Relaxed surfaces of MgZr4N5 (I4/m)

Miller indices refer to the conventional cell with roughly a = 7.2 Å, c = 4.5 Å. A slab's termination, or an adsorbate's site, needn't be the most stable one. Unless it was free, the lattice is the bulk crystal's, which may come from another functional.

A (310) slab (5 Mg, 25 N and 20 Zr atoms), relaxed in r2SCAN+rVV10:
50
Lattice="4.5279 0 0 2.2639 11.3604 0 0 0 24.1523" pbc="T T F"
N 2.264 6.801 7.433
N 4.528 0.016 7.505
N 4.528 4.541 7.545
N 4.528 9.124 7.531
Zr 2.264 0.016 7.637
N 2.264 2.283 7.593
Mg 4.528 2.262 7.572
Zr 2.264 4.532 7.595
Zr 4.528 6.85 7.624
Zr 2.264 9.092 7.658
N 4.528 6.861 9.745
Zr 4.528 0.026 9.81
Zr 2.264 2.306 9.829
N 4.528 2.257 9.827
N 2.264 4.546 9.774
Zr 4.528 4.499 9.836
Zr 2.264 6.822 9.795
N 2.264 9.107 9.777
Mg 4.528 9.106 9.818
N 4.528 11.342 9.783
Zr 4.528 6.818 12.013
N 4.528 9.068 12
N 2.264 2.321 12.068
Zr 4.528 2.271 12.139
Mg 2.264 4.544 12.076
N 4.528 4.544 12.076
N 2.264 6.767 12.084
Zr 2.264 9.117 12.054
Zr 4.528 11.331 12.098
N 4.528 0.02 12.152
Zr 4.528 4.589 14.316
Zr 2.264 6.783 14.323
N 4.528 6.831 14.326
Zr 4.528 9.063 14.342
Mg 2.264 11.343 14.334
N 4.528 2.227 14.407
Zr 2.264 2.266 14.357
N 2.264 4.542 14.379
N 2.264 9.107 14.369
N 4.528 11.342 14.375
Zr 4.528 2.238 16.528
Zr 2.264 9.072 16.516
Zr 4.528 11.357 16.494
N 4.528 4.547 16.608
Zr 2.264 4.557 16.558
N 2.264 6.805 16.559
Mg 4.528 6.826 16.581
N 4.528 9.072 16.647
N 2.264 11.325 16.621
N 2.264 2.287 16.72

A (100) slab (3 Mg, 15 N and 12 Zr atoms), relaxed in r2SCAN+rVV10:
30
Lattice="4.5279 0 0 0 7.1849 0 0 0 25.0998" pbc="T T F"
N 0 0.504 7.519
Zr 2.264 0.493 7.637
N 2.264 5.693 8.233
Zr 0 5.686 8.368
N 0 3.616 9.035
Mg 2.264 3.672 9.05
N 2.264 1.496 9.515
Zr 0 1.51 9.566
N 0 6.473 10.407
Zr 2.264 6.451 10.456
N 2.264 4.3 11.14
Zr 0 4.34 11.164
N 0 2.119 11.795
Zr 2.264 2.123 11.781
Mg 0 0 12.55
N 2.264 0 12.55
N 0 5.066 13.305
Zr 2.264 5.062 13.318
Zr 0 2.845 13.936
N 2.264 2.885 13.959
Zr 2.264 0.734 14.644
N 0 0.712 14.693
Zr 0 5.675 15.534
N 2.264 5.688 15.585
Mg 2.264 3.513 16.049
N 0 3.569 16.065
Zr 0 1.499 16.732
N 2.264 1.492 16.867
Zr 2.264 6.692 17.462
N 0 6.681 17.581

A (110) slab (3 Mg, 15 N and 12 Zr atoms), relaxed in r2SCAN+rVV10 with the first 10 atoms held:
30
Lattice="4.5279 0 0 2.2639 5.0805 0 0 0 29.2653" pbc="T T F"
Zr 4.528 3.036 12.616
N 2.264 3.083 12.581
Mg 0 0 13.602
N 2.264 0 13.602
Zr 2.264 2.045 14.589
N 4.528 1.998 14.624
N 2.264 4.059 15.6
Zr 4.528 4.094 15.647
Zr 4.528 0.987 16.638
N 2.264 1.022 16.685
N 4.528 3.23 7.516
Zr 2.264 3.294 7.645
Mg 4.528 5.049 8.602
N 2.264 5.062 8.582
N 2.264 2.028 9.393
Zr 4.528 2.065 9.409
N 4.528 4.047 10.538
Zr 2.264 4.087 10.635
Zr 2.264 0.998 11.534
N 4.528 1.028 11.595
Zr 2.264 3.031 17.71
N 4.528 3.082 17.651
Mg 2.264 0.032 18.621
N 4.528 0.017 18.666
N 2.264 1.996 19.719
Zr 4.528 2.153 19.766
Zr 2.264 4.195 20.578
N 4.528 4.188 20.632
Zr 2.264 0.951 21.543
N 4.528 0.951 21.702

A (101) slab (6 Mg, 30 N and 24 Zr atoms), relaxed in r2SCAN+rVV10:
60
Lattice="7.1849 0 0 0 8.4926 0 0 0 26.492" pbc="T T F"
Mg 0.055 8.281 7.585
N 5.942 3.502 8.04
N 2.159 7.737 8.001
Zr 0.691 2.921 8.413
Zr 4.228 7.267 8.373
N 6.465 6.675 8.705
N 2.83 2.393 8.786
Zr 4.937 1.965 8.894
Zr 1.427 6.162 9.152
N 0.036 1.237 9.418
N 3.599 5.557 9.463
Zr 5.728 4.858 9.667
Zr 2.18 0.592 9.784
N 0.696 4.166 10.138
N 4.305 8.465 10.134
Zr 2.868 3.69 10.55
Zr 6.42 7.898 10.595
N 5.025 2.991 10.897
N 1.437 7.252 10.967
Mg 7.173 2.418 11.354
Mg 3.609 6.66 11.375
N 2.144 1.846 11.715
N 5.731 6.068 11.691
Zr 4.337 1.184 12.08
Zr 0.733 5.436 12.127
N 6.494 0.624 12.491
N 2.907 4.858 12.462
Zr 5.032 4.252 12.838
Zr 1.443 8.492 12.848
N 7.174 3.616 13.249
N 3.603 7.872 13.243
Zr 2.15 2.997 13.644
Zr 5.745 7.236 13.654
N 4.284 2.371 14.001
N 0.685 6.63 14.03
Zr 6.441 1.812 14.412
Zr 2.86 6.053 14.365
N 1.448 1.15 14.777
N 5.046 5.421 14.801
Mg 3.605 0.578 15.138
Mg 7.169 4.829 15.117
N 2.156 4.236 15.525
N 5.753 0.005 15.595
Zr 4.357 3.59 15.897
Zr 0.725 7.798 15.942
N 6.472 3.024 16.358
N 2.897 7.323 16.354
Zr 1.413 2.403 16.708
Zr 5.049 6.63 16.825
N 7.178 5.931 17.029
N 3.556 1.759 17.074
Zr 2.165 5.326 17.34
Zr 5.84 1.031 17.598
N 0.762 0.603 17.706
N 4.312 4.813 17.787
Zr 2.901 0.074 18.079
Zr 6.549 4.222 18.119
N 1.433 3.752 18.491
N 4.835 7.986 18.452
Mg 3.537 3.207 18.907

A (112) slab (10 Mg, 50 N and 40 Zr atoms), relaxed in r2SCAN+rVV10:
100
Lattice="10.161 0 0 0 11.1242 0 0 0 25.3396" pbc="T T F"
N 4.955 10.84 7.577
Mg 10.152 10.896 7.581
Zr 3.143 10.162 7.976
N 8.001 4.428 8.092
Zr 2.935 4.501 8.056
N 8.198 10.071 8.064
Zr 6.164 9.405 8.328
N 1.121 3.606 8.384
Zr 6.169 3.632 8.423
N 1.002 9.166 8.373
N 3.982 2.852 8.792
Zr 9.209 2.9 8.768
N 4.015 8.401 8.807
Zr 9.179 8.385 8.868
Zr 1.991 1.828 9.194
N 7.097 1.906 9.177
Zr 2.025 7.475 9.205
N 7.142 7.465 9.18
Mg 5.075 0.945 9.338
Mg 5.098 6.601 9.479
N 10.131 0.934 9.587
N 10.15 6.526 9.629
Zr 8.114 5.644 9.839
Zr 8.119 0.11 9.925
N 3.073 5.532 9.919
N 3.078 11.088 9.931
N 6.075 4.653 10.304
N 6.123 10.204 10.317
Zr 0.975 4.667 10.399
Zr 0.998 10.21 10.461
N 9.136 3.686 10.772
N 9.139 9.249 10.801
Zr 4.082 3.7 10.86
Zr 4.104 9.295 10.858
N 1.999 2.76 11.205
N 2.034 8.32 11.202
Zr 7.101 2.766 11.269
Zr 7.111 8.31 11.287
Mg 10.158 1.859 11.643
N 5.091 7.406 11.645
Mg 10.157 7.396 11.65
N 5.083 1.848 11.669
Zr 3.046 0.941 12.018
N 8.155 0.908 12.026
Zr 3.046 6.479 11.998
N 8.132 6.458 11.986
N 1.014 0.031 12.449
Zr 6.08 5.521 12.49
N 1.012 5.585 12.451
Zr 6.067 11.114 12.464
Zr 9.161 4.649 12.849
N 4.069 4.585 12.889
N 4.067 10.139 12.89
Zr 9.174 10.179 12.876
Zr 2.034 3.69 13.342
Zr 2.035 9.229 13.321
N 7.087 9.261 13.314
N 7.11 3.711 13.354
Mg 5.084 2.773 13.69
N 10.15 2.763 13.694
Mg 5.083 8.311 13.696
N 10.159 8.322 13.67
N 3.047 1.849 14.138
Zr 8.13 1.86 14.053
N 3.082 7.409 14.135
Zr 8.14 7.403 14.071
Zr 0.977 0.875 14.482
N 6.102 0.92 14.539
Zr 0.999 6.47 14.479
N 6.106 6.483 14.567
Zr 4.105 5.503 14.94
Zr 4.083 11.083 14.879
N 9.167 5.517 15.036
N 9.119 11.09 15.022
N 2.007 4.638 15.42
Zr 7.123 10.059 15.415
N 2.002 10.206 15.409
Zr 7.128 4.526 15.501
N 5.092 3.643 15.711
N 5.11 9.235 15.753
Mg 10.144 3.569 15.861
Mg 0.006 9.225 16.002
Zr 3.056 2.695 16.134
Zr 3.09 8.341 16.146
N 8.099 2.705 16.16
N 8.144 8.263 16.163
N 1.065 1.768 16.532
Zr 6.062 1.785 16.472
N 1.099 7.317 16.548
Zr 6.032 7.27 16.572
Zr 9.073 6.537 16.917
Zr 9.078 0.765 17.012
N 4.079 1.004 16.966
N 3.96 6.563 16.955
N 7.241 5.742 17.248
N 7.044 0.098 17.276
Zr 2.145 5.669 17.283
Zr 1.937 0.008 17.364
Mg 5.089 10.398 17.758
N 0.126 10.454 17.763
